Relaxed structures: Fm-3m LiF(100) on I4/mmm Bi2O2Te(112)

10 cells of LiF(100) on 2 of Bi2O2Te(112), with [011] along [1-10]; the film is strained by +0.3% and −1.0% in the plane and +0.4% along its normal. The learned potential PET-MAD placed the film on the substrate, for up to three pairs of terminations. DFT then relaxed up to 6 Å on each side of the interface, with the rest of the substrate held and the rest of the film rigid, and the same atoms of each slab alone.

The interface (36 Bi, 90 F, 90 Li, 36 O and 18 Te atoms), relaxed in r2SCAN+rVV10:
270
Lattice="5.6281 0 0 0 13.8877 0 0 0 53.76" pbc="T T F"
Bi 2.813 0.49 6.96
Bi 2.813 7.434 6.96
Te 5.622 2.127 7.217
Te 5.622 9.071 7.217
O 1.483 5.734 7.395
O 4.141 5.734 7.394
O 1.483 12.678 7.395
O 4.141 12.678 7.394
Bi 2.811 4.105 8.091
Bi 2.811 11.049 8.091
Bi 5.626 6.269 8.924
Bi 5.626 13.213 8.924
Te 2.813 1.046 9.845
Te 2.813 7.99 9.845
O 1.426 4.499 9.858
O 4.198 4.499 9.857
O 1.426 11.443 9.858
O 4.198 11.443 9.857
Bi -0.001 2.866 10.585
Bi -0.001 9.81 10.585
Bi 2.814 5.064 11.631
Bi 2.814 12.008 11.631
O 1.407 3.371 12.419
O 4.221 3.371 12.419
Te 0 6.842 12.419
O 1.407 10.314 12.419
O 4.221 10.314 12.419
Te 0 13.786 12.419
Bi 2.814 1.677 13.207
Bi 2.814 8.621 13.207
Bi 0 3.924 14.203
Bi 0 10.868 14.203
O 1.407 2.23 14.991
O 4.221 2.23 14.991
Te 2.814 5.702 14.991
O 1.407 9.174 14.991
O 4.221 9.174 14.991
Te 2.814 12.646 14.991
Bi 0 0.536 15.78
Bi 0 7.48 15.78
Bi 2.814 2.784 16.776
Bi 2.814 9.727 16.776
O 1.407 1.09 17.564
O 4.221 1.09 17.564
Te 0 4.562 17.564
O 1.407 8.034 17.564
O 4.221 8.034 17.564
Te 0 11.505 17.564
Bi 2.814 6.34 18.352
Bi 2.814 13.284 18.352
Bi 0 1.643 19.348
Bi 0 8.587 19.348
Te 2.814 3.421 20.137
O 1.407 6.893 20.137
O 4.221 6.893 20.137
Te 2.814 10.365 20.137
O 1.407 13.837 20.137
O 4.221 13.837 20.137
Bi 0 5.199 20.925
Bi 0 12.143 20.925
Bi 2.814 0.503 21.921
Bi 2.814 7.447 21.921
Te 0 2.281 22.709
O 1.407 5.753 22.709
O 4.221 5.753 22.709
Te 0 9.225 22.709
O 1.407 12.697 22.709
O 4.221 12.697 22.709
Bi 2.814 4.113 23.474
Bi 2.813 11.039 23.458
Bi 5.627 13.246 24.545
Bi 5.627 6.288 24.598
Te 2.813 1.12 25.215
O 1.433 4.626 25.308
O 4.192 4.628 25.308
Te 2.812 8.067 25.291
O 1.431 11.572 25.272
O 4.194 11.575 25.272
Bi 5.624 2.9 26.193
Bi 5.622 9.876 26.172
Bi 2.809 11.997 27.022
Bi 2.81 5.002 27.084
O 1.477 10.367 27.746
O 4.139 10.366 27.744
O 1.478 3.351 27.78
O 4.141 3.352 27.777
Te 0 13.88 27.836
Te 5.627 6.942 27.864
Bi 2.81 1.631 28.112
Bi 2.807 8.681 28.173
F 2.761 1.764 30.772
F 2.767 4.543 30.805
F 2.768 10.026 30.79
Li 1.333 11.431 30.838
Li 4.199 11.431 30.848
F 2.767 12.842 30.775
Li 1.296 0.305 30.904
Li 4.228 0.301 30.918
F 5.572 1.753 30.891
Li 1.31 3.193 30.851
Li 4.22 3.193 30.865
F 5.579 4.546 30.915
Li 1.331 5.922 30.9
Li 4.198 5.92 30.91
F 2.766 7.311 30.874
F 5.58 10.042 30.93
Li 1.301 8.67 31.037
Li 4.228 8.672 31.048
F 5.577 12.803 30.971
F 5.577 7.314 31.054
Li 2.762 12.839 32.849
F 1.37 0.351 32.864
F 4.156 0.351 32.866
Li 2.76 1.75 32.868
Li 5.577 1.751 32.853
F 1.366 3.131 32.866
F 4.16 3.131 32.867
Li 2.762 4.516 32.855
Li 5.579 4.52 32.879
F 1.372 5.899 32.91
F 4.156 5.899 32.911
Li 2.763 7.278 32.917
Li 5.579 7.272 32.949
F 1.374 8.693 32.937
F 4.155 8.693 32.939
Li 2.764 10.083 32.925
Li 5.58 10.093 32.904
F 1.378 11.45 32.885
F 4.152 11.45 32.885
Li 5.579 12.829 32.887
Li 1.358 0.352 34.871
Li 4.166 0.352 34.87
F 2.763 1.738 34.872
F 5.577 1.737 34.867
Li 1.357 3.126 34.875
Li 4.167 3.126 34.875
F 2.763 4.507 34.888
F 5.578 4.51 34.881
Li 1.362 5.891 34.893
Li 4.163 5.891 34.893
F 2.764 7.29 34.9
F 5.578 7.29 34.898
Li 1.358 8.684 34.903
Li 4.168 8.684 34.902
F 2.764 10.078 34.901
F 5.579 10.079 34.891
Li 1.361 11.466 34.89
Li 4.166 11.466 34.89
F 5.578 12.85 34.873
F 2.764 12.852 34.878
F 1.356 0.349 36.879
F 4.17 0.349 36.879
Li 2.763 1.738 36.879
Li 5.577 1.738 36.879
F 1.356 3.127 36.879
F 4.17 3.127 36.879
Li 2.763 4.515 36.879
Li 5.577 4.515 36.879
F 1.356 5.904 36.879
F 4.17 5.904 36.879
Li 2.763 7.293 36.879
Li 5.577 7.293 36.879
F 1.356 8.681 36.879
F 4.17 8.681 36.879
Li 2.763 10.07 36.879
Li 5.577 10.07 36.879
F 1.356 11.459 36.879
F 4.17 11.459 36.879
Li 2.763 12.848 36.879
Li 5.577 12.848 36.879
Li 1.356 0.349 38.87
Li 4.17 0.349 38.87
F 2.763 1.738 38.87
F 5.577 1.738 38.87
Li 1.356 3.127 38.87
Li 4.17 3.127 38.87
F 2.763 4.515 38.87
F 5.577 4.515 38.87
Li 1.356 5.904 38.87
Li 4.17 5.904 38.87
F 2.763 7.293 38.87
F 5.577 7.293 38.87
Li 1.356 8.681 38.87
Li 4.17 8.681 38.87
F 2.763 10.07 38.87
F 5.577 10.07 38.87
Li 1.356 11.459 38.87
Li 4.17 11.459 38.87
F 2.763 12.848 38.87
F 5.577 12.848 38.87
F 1.356 0.349 40.862
F 4.17 0.349 40.862
Li 2.763 1.738 40.862
Li 5.577 1.738 40.862
F 1.356 3.127 40.862
F 4.17 3.127 40.862
Li 2.763 4.515 40.862
Li 5.577 4.515 40.862
F 1.356 5.904 40.862
F 4.17 5.904 40.862
Li 2.763 7.293 40.862
Li 5.577 7.293 40.862
F 1.356 8.681 40.862
F 4.17 8.681 40.862
Li 2.763 10.07 40.862
Li 5.577 10.07 40.862
F 1.356 11.459 40.862
F 4.17 11.459 40.862
Li 2.763 12.848 40.862
Li 5.577 12.848 40.862
Li 1.356 0.349 42.854
Li 4.17 0.349 42.854
F 2.763 1.738 42.854
F 5.577 1.738 42.854
Li 1.356 3.127 42.854
Li 4.17 3.127 42.854
F 2.763 4.515 42.854
F 5.577 4.515 42.854
Li 1.356 5.904 42.854
Li 4.17 5.904 42.854
F 2.763 7.293 42.854
F 5.577 7.293 42.854
Li 1.356 8.681 42.854
Li 4.17 8.681 42.854
F 2.763 10.07 42.854
F 5.577 10.07 42.854
Li 1.356 11.459 42.854
Li 4.17 11.459 42.854
F 2.763 12.848 42.854
F 5.577 12.848 42.854
F 1.359 0.348 44.848
F 4.173 0.348 44.848
F 1.359 3.126 44.848
F 4.173 3.126 44.848
F 1.359 5.904 44.848
F 4.173 5.904 44.848
F 1.359 8.681 44.848
F 4.173 8.681 44.848
F 1.359 11.459 44.848
F 4.173 11.459 44.848
Li 2.767 1.739 44.858
Li 5.581 1.739 44.858
Li 2.767 4.516 44.858
Li 5.581 4.516 44.858
Li 2.767 7.294 44.858
Li 5.581 7.294 44.858
Li 2.767 10.072 44.858
Li 5.581 10.072 44.858
Li 2.767 12.849 44.858
Li 5.581 12.849 44.858
Li 1.358 0.347 46.796
Li 4.172 0.347 46.796
Li 1.358 3.125 46.796
Li 4.172 3.125 46.796
Li 1.358 5.902 46.796
Li 4.172 5.902 46.796
Li 1.358 8.68 46.796
Li 4.172 8.68 46.796
Li 1.358 11.457 46.796
Li 4.172 11.457 46.796
F 2.768 1.737 46.879
F 5.582 1.737 46.879
F 2.768 4.515 46.879
F 5.582 4.515 46.879
F 2.768 7.292 46.879
F 5.582 7.292 46.879
F 2.768 10.07 46.879
F 5.582 10.07 46.879
F 2.768 12.847 46.879
F 5.582 12.847 46.879

The strained slab of Fm-3m LiF(100) alone (90 F and 90 Li atoms), relaxed in r2SCAN+rVV10:
180
Lattice="5.6281 0 0 0 13.8877 0 0 0 30.24" pbc="T T F"
F 2.764 1.733 7.127
F 5.578 1.733 7.128
F 2.764 4.511 7.128
F 5.578 4.511 7.128
F 2.764 7.288 7.127
F 5.578 7.288 7.127
F 2.764 10.066 7.128
F 5.578 10.066 7.128
F 2.764 12.843 7.128
F 5.578 12.843 7.129
Li 1.356 0.343 7.187
Li 4.17 0.343 7.187
Li 1.356 3.121 7.187
Li 4.17 3.121 7.187
Li 1.356 5.898 7.187
Li 4.169 5.899 7.187
Li 1.355 8.676 7.187
Li 4.169 8.676 7.187
Li 1.357 11.453 7.188
Li 4.17 11.453 7.188
F 1.357 0.345 9.144
F 4.17 0.345 9.144
Li 2.762 1.733 9.132
Li 5.576 1.733 9.131
F 1.357 3.122 9.144
F 4.17 3.122 9.144
Li 2.762 4.511 9.132
Li 5.576 4.511 9.133
F 1.356 5.9 9.144
F 4.17 5.9 9.144
Li 2.762 7.288 9.132
Li 5.576 7.288 9.132
F 1.356 8.677 9.144
F 4.17 8.677 9.144
Li 2.762 10.066 9.135
Li 5.576 10.066 9.131
F 1.357 11.455 9.144
F 4.171 11.455 9.144
Li 2.762 12.844 9.131
Li 5.576 12.843 9.132
Li 1.354 0.345 11.137
Li 4.168 0.345 11.136
F 2.763 1.734 11.137
F 5.577 1.734 11.137
Li 1.354 3.123 11.137
Li 4.168 3.122 11.137
F 2.763 4.512 11.137
F 5.577 4.512 11.136
Li 1.354 5.9 11.137
Li 4.167 5.9 11.137
F 2.763 7.289 11.137
F 5.577 7.289 11.137
Li 1.353 8.677 11.136
Li 4.169 8.677 11.136
F 2.763 10.067 11.136
F 5.577 10.067 11.136
Li 1.354 11.456 11.137
Li 4.168 11.456 11.137
F 2.763 12.844 11.137
F 5.577 12.844 11.136
F 1.354 0.346 13.132
F 4.169 0.346 13.132
Li 2.762 1.735 13.132
Li 5.576 1.735 13.132
F 1.354 3.124 13.132
F 4.169 3.124 13.132
Li 2.762 4.512 13.132
Li 5.576 4.512 13.132
F 1.354 5.901 13.132
F 4.169 5.901 13.132
Li 2.762 7.29 13.132
Li 5.576 7.29 13.132
F 1.354 8.679 13.132
F 4.169 8.679 13.132
Li 2.762 10.068 13.132
Li 5.576 10.068 13.132
F 1.354 11.456 13.132
F 4.169 11.456 13.132
Li 2.762 12.845 13.132
Li 5.576 12.845 13.132
Li 1.354 0.346 15.123
Li 4.169 0.346 15.123
F 2.762 1.735 15.123
F 5.576 1.735 15.123
Li 1.354 3.124 15.123
Li 4.169 3.124 15.123
F 2.762 4.512 15.123
F 5.576 4.512 15.123
Li 1.354 5.901 15.123
Li 4.169 5.901 15.123
F 2.762 7.29 15.123
F 5.576 7.29 15.123
Li 1.354 8.679 15.123
Li 4.169 8.679 15.123
F 2.762 10.068 15.123
F 5.576 10.068 15.123
Li 1.354 11.456 15.123
Li 4.169 11.456 15.123
F 2.762 12.845 15.123
F 5.576 12.845 15.123
F 1.354 0.346 17.115
F 4.169 0.346 17.115
Li 2.762 1.735 17.115
Li 5.576 1.735 17.115
F 1.354 3.124 17.115
F 4.169 3.124 17.115
Li 2.762 4.512 17.115
Li 5.576 4.512 17.115
F 1.354 5.901 17.115
F 4.169 5.901 17.115
Li 2.762 7.29 17.115
Li 5.576 7.29 17.115
F 1.354 8.679 17.115
F 4.169 8.679 17.115
Li 2.762 10.068 17.115
Li 5.576 10.068 17.115
F 1.354 11.456 17.115
F 4.169 11.456 17.115
Li 2.762 12.845 17.115
Li 5.576 12.845 17.115
Li 1.354 0.346 19.107
Li 4.169 0.346 19.107
F 2.762 1.735 19.107
F 5.576 1.735 19.107
Li 1.354 3.124 19.107
Li 4.169 3.124 19.107
F 2.762 4.512 19.107
F 5.576 4.512 19.107
Li 1.354 5.901 19.107
Li 4.169 5.901 19.107
F 2.762 7.29 19.107
F 5.576 7.29 19.107
Li 1.354 8.679 19.107
Li 4.169 8.679 19.107
F 2.762 10.068 19.107
F 5.576 10.068 19.107
Li 1.354 11.456 19.107
Li 4.169 11.456 19.107
F 2.762 12.845 19.107
F 5.576 12.845 19.107
F 1.357 0.346 21.101
F 4.171 0.346 21.101
Li 2.765 1.736 21.111
Li 5.579 1.736 21.111
F 1.357 3.123 21.101
F 4.171 3.123 21.101
Li 2.765 4.514 21.111
Li 5.579 4.514 21.111
F 1.357 5.901 21.101
F 4.171 5.901 21.101
Li 2.765 7.291 21.111
Li 5.579 7.291 21.111
F 1.357 8.678 21.101
F 4.171 8.678 21.101
Li 2.765 10.069 21.111
Li 5.579 10.069 21.111
F 1.357 11.456 21.101
F 4.171 11.456 21.101
Li 2.765 12.846 21.111
Li 5.579 12.846 21.111
Li 1.356 0.344 23.049
Li 4.17 0.344 23.049
Li 1.356 3.122 23.049
Li 4.17 3.122 23.049
Li 1.356 5.899 23.049
Li 4.17 5.899 23.049
Li 1.356 8.677 23.049
Li 4.17 8.677 23.049
Li 1.356 11.454 23.049
Li 4.17 11.454 23.049
F 2.766 1.734 23.132
F 5.58 1.734 23.132
F 2.766 4.512 23.132
F 5.58 4.512 23.132
F 2.766 7.29 23.132
F 5.58 7.29 23.132
F 2.766 10.067 23.132
F 5.58 10.067 23.132
F 2.766 12.845 23.132
F 5.58 12.845 23.132
